Relaxed structures: Fm-3m KCl(100) on P213 FeSi(100)

1 cell of KCl(100) on 1 of FeSi(100), with [01-1] along [010]; the film is strained by −0.3% and −0.3% in the plane and +0.3% along its normal. The learned potential PET-MAD placed the film on the substrate, for up to three pairs of terminations. DFT then relaxed up to 6 Å on each side of the interface, with the rest of the substrate held and the rest of the film rigid, and the same atoms of each slab alone.

The interface (6 Cl, 22 Fe, 6 K and 22 Si atoms), relaxed in r2SCAN+rVV10:
56
Lattice="4.3987 0 0 0 4.3987 0 0 0 56" pbc="T T F"
Si 3.885 1.784 7.572
Fe 1.69 2.608 7.606
Si 1.798 0.404 8.238
Fe 3.938 3.939 8.449
Fe 0.479 1.694 9.68
Si 2.604 2.604 9.717
Si 0.401 3.992 10.543
Fe 2.691 0.493 10.635
Fe 1.706 2.692 11.833
Si 3.991 1.797 11.93
Si 1.798 0.401 12.726
Fe 3.902 3.902 12.821
Fe 0.497 1.703 14.027
Si 2.601 2.601 14.123
Si 0.401 3.997 14.925
Fe 2.696 0.497 15.02
Fe 1.703 2.696 16.227
Si 3.997 1.798 16.322
Si 1.798 0.401 17.125
Fe 3.902 3.902 17.22
Fe 0.497 1.703 18.426
Si 2.601 2.601 18.521
Si 0.401 3.997 19.324
Fe 2.696 0.497 19.419
Fe 1.703 2.696 20.625
Si 3.997 1.798 20.721
Si 1.798 0.401 21.523
Fe 3.902 3.902 21.619
Fe 0.497 1.703 22.825
Si 2.601 2.601 22.92
Si 0.401 3.997 23.723
Fe 2.696 0.497 23.818
Fe 1.703 2.696 25.024
Si 3.997 1.798 25.119
Si 1.793 0.399 25.927
Fe 3.907 3.903 26.01
Fe 0.491 1.703 27.216
Si 2.598 2.612 27.312
Fe 2.704 0.508 28.163
Si 0.396 3.993 28.16
Fe 1.711 2.63 29.395
Si 3.961 1.842 29.611
Si 1.713 0.375 30.193
Fe 3.887 4.048 30.427
Cl 4.011 4.114 32.846
K 1.819 2.028 32.865
Cl 1.836 1.929 35.972
K 4.036 4.131 35.96
K 1.838 1.93 39.078
Cl 4.037 4.13 39.078
Cl 1.838 1.93 42.208
K 4.037 4.13 42.208
K 1.845 1.935 45.335
Cl 4.041 4.133 45.335
K 4.036 4.132 48.43
Cl 1.836 1.933 48.456

The strained slab of Fm-3m KCl(100) alone (6 Cl and 6 K atoms), relaxed in r2SCAN+rVV10:
12
Lattice="4.3987 0 0 0 4.3987 0 0 0 28.8" pbc="T T F"
K 1.834 1.958 6.609
Cl 4.033 4.155 6.592
Cl 1.849 1.924 9.71
K 4.051 4.121 9.705
K 1.848 1.927 12.83
Cl 4.048 4.126 12.83
Cl 1.848 1.927 15.961
K 4.048 4.126 15.961
K 1.855 1.931 19.088
Cl 4.051 4.13 19.088
Cl 1.846 1.929 22.208
K 4.046 4.128 22.183
